Relaxed point defects in InGa4Sb5 (Cmc21)

Each is one defect in a periodic cell, named by the atoms that it adds and removes. Nearby atoms may have rearranged, and its site needn't be the most stable one. Unless it was free, the lattice is the bulk crystal's, which may come from another functional.

Ga in place of one Sb atom (Ga49In12Sb59, charge -2), relaxed in r2SCAN:
120
Lattice="0 0 -14.4368 10.9583 11.3715 0 10.9583 -11.3715 0" pbc="T T T"
In 10.991 -8.876 -14.403
Ga 13.243 -5.033 -14.421
In 10.953 -1.283 -14.424
Ga 2.262 -1.201 -14.417
Ga 6.512 -1.229 -14.431
Ga 8.671 2.547 -14.419
Ga 6.488 6.323 -14.434
In 10.947 6.3 -14.425
Ga 4.457 2.546 -14.223
Sb 8.647 -5.03 -11.772
Sb 13.341 -5.032 -11.759
Sb 2.332 -1.181 -11.756
Sb 15.341 -1.242 -11.759
Sb 19.598 -1.213 -11.769
Sb 8.574 2.541 -11.757
Ga 4.379 2.569 -11.767
Sb 13.289 2.556 -11.77
Sb 17.538 2.557 -11.763
Sb 6.542 6.341 -11.751
Sb 15.34 6.354 -11.762
Sb 6.589 -1.195 -11.748
Sb 11.002 -9.018 -11.592
Sb 10.952 -1.4 -11.607
Sb 10.95 6.167 -11.612
Ga 15.419 -6.525 -10.914
Ga 4.448 -2.504 -10.862
Ga 17.493 -2.537 -10.852
Ga 2.449 1.366 -10.907
Ga 6.315 1.355 -10.902
Ga 8.674 5.026 -10.854
Ga 6.518 -6.311 -10.845
In 10.995 -6.305 -10.847
Ga 13.215 -2.565 -10.844
Ga 8.679 -2.55 -10.843
In 10.929 1.314 -10.835
Ga 15.41 1.258 -10.846
Ga 19.677 1.269 -10.843
Ga 13.226 5.036 -10.84
In 10.985 8.877 -10.833
Sb 6.582 -6.338 -8.154
Sb 15.338 -6.34 -8.193
Sb 8.619 -2.552 -8.17
Sb 13.284 -2.561 -8.171
Sb 17.539 -2.552 -8.159
Sb 4.377 -2.539 -8.164
Sb 2.343 1.241 -8.206
Sb 6.575 1.248 -8.189
Sb 15.336 1.243 -8.158
Sb 19.597 1.241 -8.169
Sb 8.62 5.024 -8.175
Sb 13.288 5.032 -8.168
Sb 10.964 -6.169 -8.02
Sb 10.954 1.416 -8.011
Sb 10.963 9.002 -8.01
In 10.989 -8.873 -7.214
Ga 8.705 -5.025 -7.225
Ga 13.24 -5.041 -7.225
In 10.955 -1.286 -7.214
Ga 15.401 -1.262 -7.236
Ga 2.264 -1.206 -7.223
Ga 6.508 -1.229 -7.233
Ga 19.651 -1.234 -7.225
Ga 4.448 2.541 -7.227
Ga 8.675 2.546 -7.224
Ga 17.476 2.53 -7.232
Ga 13.217 2.556 -7.223
Ga 6.492 6.315 -7.233
In 10.945 6.299 -7.215
Ga 15.406 6.337 -7.233
Sb 8.637 -5.02 -4.556
Sb 13.296 -5.021 -4.559
Sb 2.334 -1.221 -4.558
Sb 19.592 -1.225 -4.556
Sb 8.626 2.566 -4.559
Sb 13.287 2.56 -4.554
Sb 6.579 -1.229 -4.547
Sb 15.34 -1.24 -4.548
Sb 4.382 2.561 -4.545
Sb 17.542 2.557 -4.544
Sb 6.581 6.345 -4.549
Sb 15.339 6.355 -4.544
Sb 10.969 -8.99 -4.399
Sb 10.958 -1.404 -4.396
Sb 10.956 6.176 -4.396
Ga 6.517 -6.312 -3.62
In 10.969 -6.291 -3.589
Ga 15.41 -6.318 -3.597
Ga 13.223 -2.552 -3.608
Ga 4.447 -2.517 -3.607
Ga 8.69 -2.545 -3.606
Ga 17.479 -2.531 -3.617
Ga 2.276 1.245 -3.581
Ga 19.664 1.247 -3.606
Ga 6.515 1.268 -3.601
In 10.951 1.297 -3.59
Ga 15.408 1.26 -3.62
Ga 8.692 5.033 -3.599
Ga 13.225 5.037 -3.612
In 10.969 8.88 -3.593
Sb 15.336 -6.377 -0.93
Sb 6.582 -6.337 -0.936
Sb 8.617 -2.551 -0.942
Sb 13.282 -2.559 -0.943
Sb 4.375 -2.534 -0.922
Sb 17.54 -2.548 -0.933
Sb 15.336 1.243 -0.934
Sb 19.603 1.247 -0.941
Sb 2.382 1.266 -0.934
Sb 6.541 1.265 -0.932
Sb 8.616 5.027 -0.935
Sb 13.288 5.033 -0.946
Sb 10.968 -6.171 -0.778
Sb 10.949 1.422 -0.779
Sb 10.967 9.003 -0.782
Ga 8.703 -5.026 -0.001
Ga 15.401 -1.261 -0.01
Ga 19.654 -1.231 0
Ga 17.475 2.533 -0.012
Ga 13.219 2.557 0
Ga 15.407 6.336 -0.011

In in place of one Sb atom (Ga48In13Sb59, charge -2), relaxed in r2SCAN:
120
Lattice="0 0 -14.4368 10.9583 11.3715 0 10.9583 -11.3715 0" pbc="T T T"
In 10.997 -8.877 -14.404
Ga 13.246 -5.031 -14.418
In 10.957 -1.283 -14.417
Ga 2.262 -1.202 -14.417
Ga 6.517 -1.23 -14.432
Ga 19.656 -1.227 -14.434
Ga 4.464 2.547 -14.366
Ga 8.674 2.546 -14.417
In 10.95 6.3 -14.421
Sb 8.663 -5.052 -11.771
Sb 13.333 -4.989 -11.754
Sb 2.31 -1.219 -11.753
Sb 15.345 -1.232 -11.756
Sb 19.607 -1.194 -11.768
Sb 8.592 2.535 -11.755
In 4.373 2.575 -11.782
Sb 13.302 2.563 -11.772
Sb 17.525 2.563 -11.765
Sb 6.563 6.377 -11.75
Sb 15.343 6.356 -11.761
Sb 6.613 -1.232 -11.747
Sb 10.974 -9.022 -11.592
Sb 10.943 -1.377 -11.601
Sb 10.945 6.143 -11.61
Ga 15.425 -6.398 -10.86
Ga 4.45 -2.505 -10.859
Ga 17.506 -2.511 -10.852
Ga 2.346 1.293 -10.852
Ga 6.52 -6.31 -10.842
In 11.013 -6.312 -10.844
Ga 8.695 -2.577 -10.842
Ga 13.204 -2.531 -10.844
Ga 6.408 1.284 -10.85
In 10.948 1.334 -10.832
Ga 15.41 1.264 -10.842
Ga 19.657 1.283 -10.842
Ga 8.668 5.017 -10.849
Ga 13.23 5.037 -10.835
In 10.967 8.847 -10.831
Sb 6.584 -6.338 -8.151
Sb 15.339 -6.318 -8.157
Sb 8.628 -2.556 -8.169
Sb 13.287 -2.554 -8.171
Sb 4.377 -2.542 -8.164
Sb 17.544 -2.546 -8.159
Sb 2.322 1.225 -8.169
Sb 6.598 1.231 -8.154
Sb 15.337 1.244 -8.152
Sb 19.591 1.242 -8.169
Sb 8.621 5.023 -8.172
Sb 13.291 5.032 -8.163
Sb 10.966 -6.169 -8.018
Sb 10.961 1.416 -8.008
Sb 10.96 8.997 -8.009
In 10.972 -8.867 -7.203
Ga 8.707 -5.025 -7.22
Ga 13.23 -5.029 -7.215
In 10.96 -1.285 -7.208
Ga 15.405 -1.259 -7.229
Ga 2.263 -1.225 -7.212
Ga 6.512 -1.25 -7.225
Ga 19.654 -1.231 -7.219
Ga 4.45 2.538 -7.24
Ga 8.691 2.55 -7.213
Ga 17.475 2.532 -7.226
Ga 13.22 2.557 -7.215
Ga 6.505 6.325 -7.225
In 10.946 6.298 -7.21
Ga 15.408 6.337 -7.229
Sb 8.641 -5.022 -4.551
Sb 13.288 -5.009 -4.557
Sb 2.335 -1.234 -4.554
Sb 19.597 -1.221 -4.551
Sb 4.385 2.562 -4.552
Sb 8.637 2.57 -4.556
Sb 6.581 -1.241 -4.547
Sb 15.342 -1.237 -4.541
Sb 13.288 2.562 -4.548
Sb 17.541 2.559 -4.539
Sb 6.595 6.353 -4.547
Sb 15.342 6.354 -4.541
Sb 10.96 -8.983 -4.395
Sb 10.959 -1.402 -4.391
Sb 10.96 6.175 -4.391
Ga 6.519 -6.311 -3.618
In 10.971 -6.289 -3.581
Ga 15.411 -6.302 -3.621
Ga 4.45 -2.52 -3.6
Ga 8.694 -2.548 -3.602
Ga 13.224 -2.545 -3.599
Ga 17.484 -2.525 -3.615
Ga 2.268 1.24 -3.609
Ga 6.526 1.262 -3.623
In 10.956 1.297 -3.583
Ga 15.408 1.262 -3.619
Ga 19.661 1.25 -3.6
Ga 8.697 5.034 -3.591
Ga 13.229 5.037 -3.609
In 10.968 8.877 -3.585
Sb 15.339 -6.352 -0.963
Sb 2.368 1.255 -0.97
Sb 6.566 1.255 -0.965
Sb 6.583 -6.334 -0.935
Sb 8.624 -2.552 -0.938
Sb 13.287 -2.555 -0.935
Sb 4.378 -2.534 -0.916
Sb 17.542 -2.542 -0.932
Sb 15.338 1.245 -0.937
Sb 19.603 1.25 -0.937
Sb 8.62 5.028 -0.929
Sb 13.29 5.035 -0.945
Sb 10.971 -6.169 -0.772
Sb 10.953 1.421 -0.775
Sb 10.966 9.003 -0.777
Ga 8.705 -5.026 0.001
Ga 15.405 -1.254 -0.007
Ga 17.474 2.537 -0.013
Ga 13.222 2.559 -0.001
Ga 6.493 6.329 0.001
Ga 15.408 6.335 -0.009
